Relaxed point defects in Y3ScO6 (Ia-3)

Each is one defect in a periodic cell, named by the atoms that it adds and removes. Nearby atoms may have rearranged, and its site needn't be the most stable one. Unless it was free, the lattice is the bulk crystal's, which may come from another functional.

O in place of one Sc atom (O49Sc7Y24, charge -5), loosely relaxed in r2SCAN:
80
Lattice="0 0 -10.4212 0 10.4212 0 10.4212 0 0" pbc="T T T"
Y 7.972 2.146 -10.4
Y 7.809 7.374 -10.411
Y 2.618 8.131 -10.393
O 6.574 3.836 -9.748
O 3.856 1.303 -9.487
O 1.42 6.439 -9.496
O 6.572 0.755 -9.187
O 9.547 1.348 -9.11
O 0.991 3.738 -9.104
O 9.082 5.976 -9.072
O 6.163 6.511 -9.113
O 8.63 8.786 -9.068
O 4.374 8.981 -9.137
O 3.923 4.218 -9.016
O 1.561 9.072 -8.695
Y 5.426 2.512 -8.219
Y 10.367 7.767 -8.186
Y 7.453 4.985 -7.898
Y 3.022 10.388 -7.865
Y 8.228 0.111 -7.824
Y 2.259 5.16 -7.847
O 7.689 2.62 -7.661
Y 10.283 2.595 -7.515
Y 5.315 7.813 -7.502
O 1.39 0.981 -6.714
O 3.892 6.228 -6.694
O 4.334 1.381 -6.587
O 9.145 4.446 -6.551
O 0.971 6.577 -6.567
O 6.591 9.481 -6.618
O 5.859 3.937 -6.534
O 9.539 9.005 -6.492
O 1.434 3.853 -6.201
O 6.681 6.536 -6.205
O 3.866 9.068 -6.204
O 9.172 1.298 -5.966
Y 7.78 2.94 -5.398
Y 2.641 2.218 -5.292
Y 2.602 7.448 -5.293
Sc 5.246 10.395 -5.26
Sc 0.024 5.179 -5.211
Sc 5.216 5.256 -5.238
Y 7.887 8.171 -5.246
Sc 0.084 10.404 -5.241
O 6.618 1.33 -4.34
O 1.457 9.055 -4.334
O 3.765 3.887 -4.246
O 9.009 6.515 -4.235
O 1.05 1.383 -3.971
O 3.922 0.921 -3.866
O 9.506 3.776 -3.914
O 6.559 4.233 -3.85
O 4.219 6.676 -3.904
O 6.199 8.965 -3.937
O 1.365 6.17 -3.832
O 9.128 9.407 -3.778
Y 5.213 2.588 -3.019
Y 0.043 7.795 -2.978
Y 7.477 0.019 -2.669
Y 8.221 5.139 -2.625
Y 2.977 5.236 -2.613
Y 2.302 10.352 -2.626
Y 0.082 2.556 -2.301
Y 5.251 7.799 -2.267
O 8.949 1.225 -1.738
O 6.544 6.126 -1.495
O 1.269 8.726 -1.507
O 3.965 9.415 -1.456
O 6.122 1.372 -1.414
O 4.249 3.791 -1.39
O 1.369 4.305 -1.424
O 9.461 6.614 -1.354
O 1.757 1.494 -1.301
O 6.717 9.035 -1.06
O 9.081 3.874 -0.968
O 3.828 6.529 -0.982
Sc 5.257 10.39 -0.077
Y 2.651 2.938 -0.021
Sc 0.027 5.17 -0.029
Sc 5.213 5.15 -0.039

O in place of one Sc atom (O49Sc7Y24, charge -2, atomic moments summing to 0.9 μB), loosely relaxed in r2SCAN:
80
Lattice="0 0 -10.4212 0 10.4212 0 10.4212 0 0" pbc="T T T"
Y 2.604 8.171 -10.4
O 3.76 1.342 -9.457
O 6.599 3.879 -9.512
O 1.408 6.506 -9.463
O 8.972 9.134 -9.436
O 1.002 3.788 -9.105
O 9.097 6.063 -9.086
O 6.101 6.549 -9.123
O 4.32 9.042 -9.094
O 6.491 0.962 -9.031
O 3.894 4.257 -9.016
O 9.145 1.768 -8.892
O 1.492 9.141 -8.701
O 7.97 8.474 -8.54
Y 5.21 2.605 -8.215
Y 10.36 7.761 -8.138
Y 7.45 5.191 -7.865
Y 2.997 0 -7.809
Y 8.162 0.155 -7.77
Y 2.263 5.218 -7.843
Y 10.412 2.666 -7.452
Y 5.314 7.886 -7.486
O 1.343 1.006 -6.675
O 3.924 6.214 -6.677
O 6.185 3.803 -6.562
O 9.091 4.31 -6.607
O 0.962 6.62 -6.565
O 4.264 1.452 -6.545
O 9.516 9.085 -6.504
O 6.544 9.584 -6.539
O 1.451 3.922 -6.175
O 6.668 6.571 -6.208
O 3.854 9.1 -6.184
O 9.038 1.383 -6.074
Y 2.623 7.473 -5.272
Sc 0.027 0.032 -5.219
Sc 5.218 0.027 -5.203
Y 2.621 2.262 -5.235
Y 7.834 3.01 -5.188
Sc 0.016 5.235 -5.224
Sc 5.227 5.245 -5.242
Y 7.839 8.235 -5.23
O 1.421 9.104 -4.366
O 6.608 1.371 -4.264
O 3.805 3.918 -4.281
O 9.009 6.559 -4.296
O 0.985 1.428 -3.951
O 9.501 3.847 -3.902
O 1.357 6.183 -3.854
O 4.265 6.662 -3.914
O 6.175 9.005 -3.889
O 3.884 0.978 -3.823
O 6.544 4.283 -3.808
O 9.102 9.467 -3.787
Y 5.19 2.618 -2.988
Y 0.039 7.83 -3.008
Y 7.448 0.033 -2.625
Y 8.213 5.233 -2.633
Y 2.98 5.264 -2.623
Y 2.275 10.376 -2.621
Y 0.04 2.619 -2.277
Y 5.216 7.841 -2.247
O 8.915 1.274 -1.715
O 6.535 6.163 -1.459
O 1.272 8.737 -1.526
O 6.09 1.406 -1.352
O 4.251 3.831 -1.368
O 1.353 4.346 -1.429
O 9.45 6.669 -1.376
O 3.953 9.478 -1.412
O 1.694 1.519 -1.291
O 9.028 3.955 -0.984
O 3.816 6.553 -0.963
O 6.674 9.082 -0.979
Y 7.833 2.271 -0.062
Y 7.773 7.379 -0.054
Sc 5.217 0.014 -0.014
Y 2.616 2.991 -0.043
Sc 0.012 5.216 -0.034
Sc 5.198 5.201 -0.018

O in place of one Sc atom (O49Sc7Y24, charge -4, atomic moments summing to 0.9 μB), loosely relaxed in r2SCAN:
80
Lattice="0 0 -10.4212 0 10.4212 0 10.4212 0 0" pbc="T T T"
Y 2.609 8.132 -10.399
O 6.565 3.851 -9.727
O 3.834 1.297 -9.492
O 1.422 6.439 -9.493
O 6.539 0.771 -9.184
O 0.997 3.724 -9.091
O 9.093 6.011 -9.068
O 6.179 6.525 -9.116
O 8.675 8.841 -9.111
O 4.368 8.971 -9.137
O 9.348 1.538 -9.007
O 3.924 4.214 -9.013
O 1.544 9.101 -8.719
Y 5.364 2.505 -8.251
Y 10.378 7.782 -8.187
Y 7.475 5.028 -7.911
Y 2.264 5.169 -7.852
Y 3.022 10.376 -7.867
Y 8.181 0.063 -7.799
O 7.682 2.58 -7.682
Y 5.306 7.799 -7.501
Y 10.374 2.633 -7.421
O 1.395 0.987 -6.717
O 3.913 6.19 -6.689
O 4.333 1.382 -6.587
O 6.004 3.87 -6.553
O 9.162 4.415 -6.556
O 0.982 6.584 -6.565
O 6.579 9.462 -6.619
O 9.517 8.999 -6.494
O 1.461 3.865 -6.181
O 6.691 6.515 -6.22
O 3.866 9.061 -6.207
O 9.174 1.299 -5.977
Y 2.65 2.204 -5.274
Y 7.826 2.94 -5.33
Sc 5.238 5.229 -5.252
Y 2.62 7.439 -5.29
Sc 5.242 10.39 -5.253
Sc 0.032 5.197 -5.203
Y 7.88 8.155 -5.238
Sc 0.079 10.39 -5.234
O 6.627 1.323 -4.337
O 3.794 3.876 -4.277
O 1.461 9.049 -4.34
O 9.024 6.511 -4.246
O 1.04 1.377 -3.969
O 3.923 0.914 -3.865
O 9.507 3.778 -3.911
O 4.255 6.636 -3.923
O 6.197 8.96 -3.94
O 6.569 4.224 -3.844
O 1.378 6.168 -3.833
O 9.131 9.403 -3.783
Y 5.21 2.582 -3.028
Y 0.05 7.794 -2.976
Y 7.479 0 -2.672
Y 2.988 5.218 -2.624
Y 8.221 5.16 -2.621
Y 2.293 10.354 -2.618
Y 0.08 2.555 -2.294
Y 5.25 7.791 -2.277
O 8.942 1.22 -1.728
O 6.547 6.132 -1.486
O 1.265 8.731 -1.51
O 3.961 9.408 -1.461
O 6.114 1.371 -1.42
O 4.259 3.789 -1.392
O 1.367 4.306 -1.423
O 9.467 6.615 -1.353
O 1.73 1.485 -1.281
O 6.701 9.038 -1.06
O 9.065 3.882 -0.976
O 3.824 6.523 -0.993
Y 7.862 2.177 -0.071
Sc 5.24 10.373 -0.078
Y 2.647 2.94 -0.033
Sc 0.025 5.169 -0.029
Sc 5.21 5.168 -0.045
Y 7.82 7.399 0

Y in place of one O atom (O47Sc8Y25, charge +1, atomic moments summing to 1.3 μB), loosely relaxed in r2SCAN:
80
Lattice="0 0 -10.4212 0 10.4212 0 10.4212 0 0" pbc="T T T"
Y 7.796 2.224 -10.363
Y 2.648 2.987 -10.415
Sc 0.008 5.282 -10.414
Y 7.779 7.443 -10.414
O 6.525 3.892 -9.584
O 3.793 1.331 -9.456
O 8.985 9.055 -9.458
O 1.43 6.569 -9.437
O 9.508 1.289 -9.132
O 0.997 3.849 -9.111
O 6.164 6.603 -9.095
O 4.238 9.014 -9.085
O 6.541 0.883 -9.042
O 3.863 4.254 -8.997
O 9.088 6.157 -8.974
O 1.327 9.459 -8.965
Y 5.248 2.587 -8.265
Y 10.406 7.814 -8.227
Y 7.448 5.136 -7.881
Y 2.959 0.009 -7.811
Y 10.203 2.751 -7.795
Y 2.283 5.245 -7.823
Y 8.161 10.405 -7.808
Y 5.222 7.813 -7.479
O 4.434 1.328 -6.617
O 6.028 3.846 -6.578
O 3.878 6.214 -6.621
O 9.38 8.894 -6.578
O 6.557 9.42 -6.617
O 0.99 6.713 -6.544
O 1.376 1.058 -6.412
O 9.128 4.266 -6.426
O 6.648 6.512 -6.207
O 3.801 9.098 -6.183
O 9.056 1.316 -6.121
O 1.449 3.918 -6.142
Y 3.023 2.333 -5.337
Y 7.568 2.961 -5.294
Sc 0.004 5.5 -5.283
Sc 10.406 10.092 -5.264
Sc 5.227 5.286 -5.21
Y 2.666 7.492 -5.185
Y 7.766 8.112 -5.194
Sc 5.254 10.354 -5.208
Y 0.156 2.532 -5.017
O 3.914 3.936 -4.258
O 6.613 1.309 -4.245
O 9 6.498 -4.204
O 1.445 9.108 -4.199
O 4.242 6.647 -3.875
O 6.182 8.982 -3.873
O 3.926 0.959 -3.838
O 6.549 4.253 -3.806
O 1.321 6.212 -3.812
O 9.087 9.346 -3.801
O 9.319 3.575 -3.701
Y 5.235 2.606 -2.91
Y 0.012 7.805 -2.896
Y 2.272 0.063 -2.603
Y 2.933 5.169 -2.633
Y 8.159 5.168 -2.555
Y 7.488 10.42 -2.607
Y 5.194 7.817 -2.234
Y 10.42 2.614 -1.926
O 6.523 6.171 -1.429
O 3.875 9.486 -1.43
O 9.078 0.914 -1.35
O 6.182 1.405 -1.329
O 4.233 3.801 -1.339
O 1.323 4.33 -1.327
O 9.436 6.634 -1.306
O 0.991 9.002 -1.326
O 3.754 6.55 -0.994
O 6.624 9.081 -0.974
O 1.432 1.303 -0.886
O 8.991 3.914 -0.842
Sc 5.179 5.228 -0.021
Y 2.621 8.195 -0.004
Sc 10.414 10.344 -0.004
Sc 5.219 10.406 -0.015

Y in place of one O atom (O47Sc8Y25, charge +3), loosely relaxed in r2SCAN:
80
Lattice="0 0 -10.4212 0 10.4212 0 10.4212 0 0" pbc="T T T"
Y 7.788 7.45 -10.407
O 3.787 1.335 -9.455
O 6.63 3.876 -9.463
O 1.437 6.572 -9.441
O 8.99 9.08 -9.448
O 9.391 1.38 -9.124
O 1.028 3.848 -9.133
O 6.175 6.616 -9.082
O 4.233 9.014 -9.083
O 6.542 0.935 -9.012
O 3.883 4.267 -9.002
O 9.102 6.152 -8.981
O 1.311 9.491 -8.973
Y 5.223 2.604 -8.253
Y 10.414 7.809 -8.237
Y 2.976 0 -7.825
Y 10.384 2.658 -7.81
Y 7.444 5.202 -7.834
Y 2.286 5.258 -7.829
Y 8.136 10.377 -7.826
Y 5.208 7.816 -7.472
O 4.416 1.341 -6.599
O 6.064 3.824 -6.568
O 9.105 4.089 -6.608
O 3.876 6.195 -6.607
O 9.402 8.891 -6.562
O 6.551 9.417 -6.612
O 1.346 1.094 -6.492
O 0.979 6.7 -6.539
O 6.625 6.51 -6.183
O 3.79 9.098 -6.178
O 9.045 1.284 -6.066
O 1.412 3.906 -6.104
Y 3.004 2.289 -5.322
Y 7.552 2.97 -5.259
Sc 0.013 5.493 -5.256
Sc 10.396 10.039 -5.279
Sc 5.201 5.278 -5.195
Y 2.669 7.481 -5.181
Y 7.745 8.113 -5.187
Sc 5.246 10.344 -5.202
Y 0.136 2.486 -5.076
O 6.603 1.305 -4.24
O 3.869 3.92 -4.241
O 9.001 6.503 -4.225
O 1.431 9.105 -4.217
O 4.25 6.644 -3.866
O 6.179 8.981 -3.867
O 3.899 0.965 -3.823
O 9.409 3.663 -3.77
O 6.548 4.242 -3.787
O 1.311 6.197 -3.82
O 9.106 9.376 -3.823
Y 5.224 2.601 -2.909
Y 0.012 7.804 -2.894
Y 2.26 0.05 -2.588
Y 2.964 5.211 -2.605
Y 8.156 5.187 -2.554
Y 7.47 10.405 -2.608
Y 5.2 7.822 -2.217
Y 10.413 2.637 -1.925
O 9.08 0.933 -1.386
O 1.336 4.315 -1.365
O 6.536 6.174 -1.412
O 3.866 9.489 -1.424
O 6.157 1.382 -1.335
O 4.268 3.819 -1.331
O 9.447 6.635 -1.309
O 0.969 9.021 -1.32
O 3.786 6.549 -0.958
O 6.623 9.088 -0.958
O 1.425 1.322 -0.897
O 8.985 3.916 -0.853
Y 7.74 2.211 -0.02
Y 2.677 2.994 -0.016
Sc 5.21 5.24 -0.004
Sc 0.019 5.299 -0.007
Y 2.621 8.201 -0.003
Sc 5.205 10.397 -0.003
Sc 10.408 10.359 -0.014

Y in place of one O atom (O47Sc8Y25, charge +5), loosely relaxed in r2SCAN:
80
Lattice="0 0 -10.4212 0 10.4212 0 10.4212 0 0" pbc="T T T"
Sc 5.219 5.239 -10.408
Sc 0.032 5.331 -10.414
Y 7.796 7.434 -10.401
Y 2.642 8.181 -10.39
Sc 5.224 10.381 -10.415
O 3.766 1.318 -9.467
O 6.646 3.868 -9.455
O 9.008 9.077 -9.481
O 1.449 6.571 -9.435
O 9.397 1.36 -9.166
O 1.043 3.829 -9.155
O 6.201 6.591 -9.06
O 4.238 9.013 -9.062
O 6.541 0.918 -9.029
O 3.879 4.256 -9
O 9.12 6.135 -8.951
O 1.302 9.543 -8.958
Y 5.228 2.602 -8.299
Y 0.002 7.809 -8.256
Y 10.415 2.613 -7.878
Y 8.116 10.352 -7.86
Y 7.456 5.185 -7.823
Y 2.301 5.269 -7.839
Y 2.999 10.401 -7.821
Y 5.215 7.788 -7.471
O 4.472 1.316 -6.65
O 6.017 3.813 -6.564
O 3.871 6.199 -6.592
O 9.361 8.835 -6.599
O 6.543 9.417 -6.604
O 9.165 3.964 -6.51
O 0.995 6.731 -6.541
O 1.372 1.09 -6.25
O 6.636 6.495 -6.181
O 3.802 9.098 -6.175
O 9.056 1.224 -6.084
O 1.417 3.911 -6.098
Y 3.132 2.427 -5.486
Sc 10.359 9.982 -5.389
Y 7.465 2.918 -5.268
Sc 0.054 5.554 -5.256
Sc 5.201 5.311 -5.174
Y 2.676 7.511 -5.171
Y 7.729 8.098 -5.174
Sc 5.251 10.31 -5.243
Y 0.047 2.55 -5.148
O 6.501 1.295 -4.237
O 3.845 3.986 -4.217
O 9.004 6.493 -4.217
O 1.406 9.167 -4.212
O 4.255 6.682 -3.857
O 6.162 8.986 -3.871
O 9.111 9.437 -3.862
O 3.669 1.158 -3.832
O 6.56 4.226 -3.792
O 1.31 6.235 -3.814
O 9.44 3.551 -3.655
Y 5.17 2.628 -2.893
Y 10.413 7.833 -2.89
Y 2.972 5.275 -2.576
Y 7.436 10.41 -2.615
Y 8.151 5.19 -2.547
Y 2.361 10.365 -2.538
Y 5.242 7.795 -2.204
Y 10.338 2.712 -1.819
O 9.078 0.937 -1.424
O 1.335 4.332 -1.384
O 6.555 6.152 -1.401
O 3.904 9.446 -1.416
O 6.119 1.375 -1.341
O 4.266 3.853 -1.322
O 9.451 6.632 -1.307
O 0.995 8.991 -1.298
O 1.457 1.342 -1.084
O 6.643 9.085 -0.952
O 3.816 6.562 -0.926
O 8.983 3.931 -0.77
Y 7.704 2.194 -0.031
Y 2.697 2.987 -0.047
Sc 10.394 10.325 -0.043

Y in place of one O atom (O47Sc8Y25, charge -1), loosely relaxed in r2SCAN:
80
Lattice="0 0 -10.4212 0 10.4212 0 10.4212 0 0" pbc="T T T"
Y 7.767 2.22 -10.387
Sc 0.011 5.31 -10.403
Y 7.784 7.485 -10.419
Sc 10.403 10.374 -10.401
Y 2.61 3.008 -10.348
O 3.901 1.338 -9.631
O 6.604 3.893 -9.475
O 1.435 6.594 -9.438
O 8.991 9.083 -9.43
O 9.439 1.379 -9.07
O 0.851 3.94 -9.129
O 3.889 4.435 -9.12
O 6.18 6.636 -9.103
O 4.25 9.044 -9.103
O 6.553 0.947 -9.002
O 9.076 6.212 -8.969
O 1.33 9.495 -8.941
Y 5.121 2.66 -8.257
Y 0.011 7.816 -8.199
Y 2.975 0.109 -7.857
Y 7.462 5.188 -7.858
Y 2.28 5.153 -7.783
Y 8.142 10.398 -7.78
Y 0.143 2.557 -7.727
Y 5.179 7.813 -7.493
O 4.557 1.249 -6.635
O 6.098 3.817 -6.586
O 9.124 4.129 -6.583
O 3.876 6.177 -6.612
O 9.358 8.867 -6.565
O 6.542 9.362 -6.64
O 0.974 6.666 -6.534
O 1.33 0.98 -6.277
O 6.631 6.495 -6.22
O 3.754 9.079 -6.209
O 9.016 1.268 -6.114
O 1.398 3.927 -6.007
Y 3.028 2.382 -5.466
Y 7.602 2.95 -5.278
Sc 10.407 5.395 -5.252
Sc 5.225 5.269 -5.206
Y 2.64 7.469 -5.195
Y 7.755 8.083 -5.198
Sc 10.386 10.051 -5.192
Sc 5.218 10.34 -5.222
Y 0.123 2.446 -4.928
O 6.599 1.3 -4.264
O 3.946 3.925 -4.304
O 8.986 6.478 -4.219
O 1.45 9.078 -4.165
O 3.916 0.906 -3.891
O 4.246 6.631 -3.887
O 6.195 8.971 -3.881
O 9.384 3.748 -3.767
O 6.554 4.228 -3.798
O 1.319 6.192 -3.806
O 9.059 9.232 -3.77
Y 5.185 2.558 -2.94
Y 0.026 7.777 -2.88
Y 7.547 0.017 -2.652
Y 2.921 5.108 -2.651
Y 2.24 0.132 -2.624
Y 8.145 5.189 -2.555
Y 5.185 7.849 -2.252
Y 0.001 2.611 -1.923
O 6.218 1.413 -1.362
O 6.525 6.22 -1.448
O 3.869 9.507 -1.442
O 9.056 0.9 -1.276
O 4.276 3.803 -1.346
O 1.321 4.373 -1.301
O 9.411 6.657 -1.306
O 0.966 9.023 -1.299
O 3.756 6.566 -1.016
O 6.648 9.101 -1.004
O 8.952 3.922 -0.872
O 1.387 1.329 -0.808
Sc 5.182 5.251 -0.061
Sc 5.241 0.008 -0.027
Y 2.622 8.215 -0.006

Y in place of one O atom (O47Sc8Y25, charge -3), loosely relaxed in r2SCAN:
80
Lattice="0 0 -10.4212 0 10.4212 0 10.4212 0 0" pbc="T T T"
Sc 10.42 5.304 -10.387
Y 7.764 7.479 -10.418
Sc 10.409 10.342 -10.382
Y 7.818 2.222 -10.266
Y 2.608 2.995 -10.296
O 6.491 3.907 -9.66
O 3.91 1.326 -9.634
O 1.417 6.59 -9.433
O 8.984 9.056 -9.433
O 6.554 0.763 -9.119
O 9.599 1.265 -9.061
O 0.824 3.945 -9.095
O 3.861 4.457 -9.131
O 6.158 6.625 -9.125
O 4.238 9.029 -9.114
O 9.05 6.196 -8.971
O 1.344 9.448 -8.927
Y 5.223 2.609 -8.268
Y 10.405 7.807 -8.192
Y 2.971 0.117 -7.867
Y 7.441 5.084 -7.919
Y 2.289 5.136 -7.764
Y 8.136 0.075 -7.741
Y 10.344 2.675 -7.678
Y 5.2 7.816 -7.505
O 4.588 1.225 -6.652
O 5.927 3.913 -6.587
O 3.864 6.22 -6.627
O 9.368 8.895 -6.558
O 6.557 9.373 -6.634
O 9.101 4.328 -6.458
O 0.963 6.675 -6.519
O 1.386 0.987 -6.237
O 6.647 6.512 -6.235
O 3.764 9.085 -6.21
O 9.118 1.267 -5.983
O 1.383 3.941 -5.994
Y 3.073 2.408 -5.52
Y 7.581 2.927 -5.431
Sc 5.245 5.288 -5.216
Sc 10.385 5.406 -5.229
Y 2.637 7.477 -5.198
Y 7.77 8.087 -5.207
Sc 10.409 10.069 -5.188
Sc 5.236 10.342 -5.225
Y 0.208 2.444 -4.849
O 6.627 1.31 -4.276
O 3.952 3.942 -4.306
O 8.978 6.495 -4.174
O 1.46 9.076 -4.161
O 3.94 0.921 -3.904
O 4.219 6.646 -3.892
O 6.204 8.971 -3.891
O 6.573 4.232 -3.844
O 1.318 6.217 -3.779
O 9.064 9.243 -3.764
O 9.414 3.729 -3.731
Y 5.215 2.581 -2.955
Y 0.022 7.785 -2.866
Y 2.892 5.079 -2.662
Y 7.553 0.039 -2.639
Y 2.248 0.15 -2.637
Y 8.141 5.158 -2.558
Y 5.174 7.837 -2.275
Y 0.011 2.597 -1.877
O 6.515 6.218 -1.479
O 3.86 9.482 -1.473
O 6.225 1.43 -1.376
O 4.234 3.785 -1.366
O 1.32 4.371 -1.26
O 9.401 6.65 -1.3
O 0.987 9.004 -1.304
O 9.053 0.891 -1.244
O 3.722 6.568 -1.055
O 6.651 9.083 -1.049
O 1.409 1.308 -0.798
O 8.957 3.914 -0.845
Sc 5.248 0.007 -0.072
Sc 5.149 5.233 -0.081
Y 2.622 8.195 -0.009

Y in place of one O atom (O47Sc8Y25, charge +2, atomic moments summing to 0.7 μB), loosely relaxed in r2SCAN:
80
Lattice="0 0 -10.4212 0 10.4212 0 10.4212 0 0" pbc="T T T"
Sc 0.014 5.289 -10.406
Y 7.791 7.451 -10.415
O 3.795 1.337 -9.462
O 6.627 3.875 -9.463
O 8.986 9.082 -9.456
O 1.432 6.575 -9.444
O 9.414 1.377 -9.122
O 1.012 3.841 -9.118
O 6.176 6.611 -9.086
O 4.239 9.016 -9.09
O 6.541 0.935 -9.012
O 3.887 4.268 -9.013
O 9.095 6.172 -8.966
O 1.319 9.489 -8.976
Y 5.222 2.605 -8.249
Y 10.416 7.83 -8.234
Y 2.975 0.006 -7.826
Y 10.415 2.609 -7.754
Y 7.45 5.202 -7.835
Y 2.294 5.254 -7.835
Y 8.147 10.391 -7.807
Y 5.211 7.816 -7.476
O 4.422 1.333 -6.606
O 6.082 3.826 -6.579
O 3.881 6.206 -6.616
O 1 6.718 -6.565
O 9.382 8.895 -6.581
O 6.549 9.415 -6.616
O 1.354 1.127 -6.519
O 9.14 4.137 -6.547
O 6.635 6.515 -6.198
O 3.792 9.1 -6.188
O 9.043 1.314 -6.126
O 1.46 3.918 -6.15
Y 2.996 2.309 -5.331
Y 7.566 2.949 -5.259
Sc 0.018 5.498 -5.33
Sc 10.385 10.1 -5.267
Sc 5.212 5.274 -5.199
Y 2.665 7.492 -5.188
Y 7.762 8.113 -5.193
Sc 5.243 10.348 -5.203
Y 0.129 2.58 -4.978
O 3.894 3.923 -4.263
O 6.599 1.298 -4.244
O 9.003 6.473 -4.237
O 1.437 9.117 -4.212
O 4.241 6.641 -3.87
O 6.181 8.972 -3.871
O 3.908 0.949 -3.833
O 6.531 4.256 -3.8
O 1.315 6.191 -3.841
O 9.091 9.356 -3.811
O 9.252 3.525 -3.663
Y 5.218 2.598 -2.921
Y 0.011 7.795 -2.913
Y 2.261 0.055 -2.593
Y 2.942 5.177 -2.63
Y 8.154 5.174 -2.551
Y 7.477 10.406 -2.614
Y 5.198 7.814 -2.225
Y 10.411 2.627 -1.887
O 9.073 0.911 -1.36
O 6.532 6.168 -1.413
O 3.872 9.484 -1.426
O 6.166 1.391 -1.337
O 4.265 3.81 -1.336
O 1.329 4.336 -1.334
O 9.44 6.635 -1.314
O 0.969 9.009 -1.326
O 3.777 6.542 -0.969
O 6.621 9.085 -0.964
O 1.424 1.309 -0.869
O 8.983 3.922 -0.818
Y 7.75 2.207 -0.003
Y 2.669 2.997 -0.011
Sc 5.203 5.237 -0.013
Y 2.617 8.197 -0.008
Sc 5.208 10.4 -0.009
Sc 10.404 10.354 -0.009

Y in place of one O atom (O47Sc8Y25, charge +4, atomic moments summing to 0.5 μB), relaxed in r2SCAN:
80
Lattice="0 0 -10.4212 0 10.4212 0 10.4212 0 0" pbc="T T T"
Sc 5.214 5.243 -10.416
Y 7.79 7.444 -10.406
Y 2.629 8.191 -10.408
Sc 5.214 10.394 -10.42
O 3.782 1.329 -9.461
O 6.639 3.877 -9.461
O 8.996 9.08 -9.461
O 1.444 6.567 -9.44
O 9.395 1.372 -9.135
O 1.032 3.839 -9.132
O 6.186 6.607 -9.073
O 4.238 9.013 -9.08
O 6.543 0.929 -9.021
O 3.881 4.263 -8.997
O 9.109 6.145 -8.971
O 1.307 9.512 -8.97
Y 5.23 2.608 -8.277
Y 0 7.805 -8.251
Y 10.395 2.635 -7.824
Y 7.452 5.196 -7.828
Y 2.29 5.262 -7.831
Y 2.986 10.409 -7.828
Y 8.122 10.367 -7.845
Y 5.208 7.802 -7.473
O 4.446 1.332 -6.63
O 6.05 3.817 -6.564
O 9.131 4.04 -6.565
O 3.87 6.197 -6.6
O 9.374 8.853 -6.588
O 6.546 9.417 -6.609
O 0.981 6.707 -6.541
O 1.362 1.092 -6.395
O 6.628 6.503 -6.184
O 3.796 9.103 -6.178
O 9.073 1.252 -6.056
O 1.405 3.898 -6.079
Y 3.087 2.35 -5.407
Sc 10.365 9.99 -5.355
Y 7.528 2.952 -5.255
Sc 0.023 5.513 -5.258
Sc 5.202 5.292 -5.189
Y 2.668 7.498 -5.181
Y 7.729 8.105 -5.18
Sc 5.247 10.332 -5.211
Y 0.111 2.503 -5.071
O 6.565 1.303 -4.238
O 3.855 3.945 -4.225
O 8.998 6.503 -4.222
O 1.417 9.146 -4.219
O 4.25 6.661 -3.864
O 6.169 8.986 -3.866
O 3.811 1.031 -3.845
O 6.548 4.24 -3.789
O 1.311 6.216 -3.817
O 9.105 9.409 -3.848
O 9.403 3.62 -3.724
Y 5.205 2.616 -2.903
Y -0.001 7.817 -2.898
Y 2.969 5.241 -2.59
Y 8.155 5.192 -2.552
Y 2.307 10.42 -2.554
Y 7.453 10.41 -2.61
Y 5.218 7.809 -2.212
Y 10.376 2.677 -1.887
O 9.082 0.94 -1.404
O 1.338 4.316 -1.375
O 6.543 6.165 -1.406
O 3.878 9.472 -1.425
O 6.146 1.384 -1.337
O 4.265 3.83 -1.326
O 9.449 6.636 -1.309
O 0.979 9.009 -1.314
O 1.436 1.331 -0.969
O 6.628 9.088 -0.957
O 3.797 6.557 -0.946
O 8.987 3.921 -0.822
Y 7.73 2.208 -0.02
Y 2.684 2.993 -0.022
Sc 0.02 5.308 0.001
Sc 10.406 10.351 -0.025

Sc in place of one O atom (O47Sc9Y24, charge +1, atomic moments summing to 1.2 μB), loosely relaxed in r2SCAN:
80
Lattice="0 0 -10.4212 0 10.4212 0 10.4212 0 0" pbc="T T T"
Y 7.781 2.208 -10.402
Y 2.648 2.991 -10.39
Sc 0.026 5.275 -10.408
Y 7.806 7.452 -10.414
Y 2.634 8.19 -10.404
Sc 0 10.36 -10.415
Sc 5.235 10.409 -10.415
O 3.852 1.32 -9.526
O 6.628 3.873 -9.468
O 1.455 6.559 -9.42
O 9.006 9.074 -9.432
O 9.443 1.369 -9.089
O 0.941 3.878 -9.126
O 3.898 4.344 -9.071
O 6.183 6.621 -9.095
O 4.248 9.027 -9.072
O 6.563 0.944 -8.988
O 9.1 6.177 -8.98
O 1.332 9.487 -8.946
Y 5.177 2.626 -8.234
Y 0.016 7.798 -8.196
Y 2.986 0.043 -7.816
Y 2.283 5.172 -7.787
Y 7.462 5.188 -7.844
Y 8.165 10.388 -7.787
Y 0.061 2.59 -7.709
Y 5.203 7.803 -7.468
O 4.484 1.276 -6.594
O 6.103 3.814 -6.571
O 9.116 4.119 -6.627
O 3.879 6.166 -6.603
O 9.401 8.894 -6.552
O 6.562 9.386 -6.617
O 0.976 6.626 -6.529
O 1.308 1.045 -6.321
O 6.638 6.5 -6.195
O 3.779 9.074 -6.183
O 9.073 1.315 -6.082
O 1.331 3.846 -5.993
Y 2.983 2.342 -5.372
Y 7.626 2.945 -5.278
Sc 5.227 5.258 -5.197
Sc 0.002 5.364 -5.24
Y 2.645 7.457 -5.189
Y 7.775 8.094 -5.184
Sc 10.396 10.097 -5.208
Sc 5.241 10.343 -5.202
Sc 0.133 2.42 -4.991
O 3.914 3.92 -4.254
O 6.63 1.293 -4.244
O 9.003 6.465 -4.217
O 1.451 9.088 -4.179
O 4.253 6.632 -3.874
O 6.199 8.963 -3.864
O 3.917 0.946 -3.839
O 9.456 3.638 -3.845
O 6.579 4.218 -3.794
O 1.326 6.175 -3.803
O 9.088 9.304 -3.771
Y 5.232 2.576 -2.928
Y 0.027 7.775 -2.893
Y 2.284 0.05 -2.597
Y 2.961 5.165 -2.618
Y 8.176 5.167 -2.564
Y 7.501 10.4 -2.611
Y 5.211 7.816 -2.229
Y 0.018 2.608 -1.982
O 6.556 6.173 -1.435
O 3.887 9.478 -1.416
O 9.094 0.915 -1.346
O 6.203 1.393 -1.333
O 4.266 3.787 -1.338
O 1.338 4.311 -1.34
O 9.449 6.623 -1.308
O 0.986 9.003 -1.301
O 3.788 6.546 -0.981
O 6.643 9.081 -0.966
O 1.43 1.316 -0.893
O 8.99 3.892 -0.896
Sc 5.211 5.228 -0.026
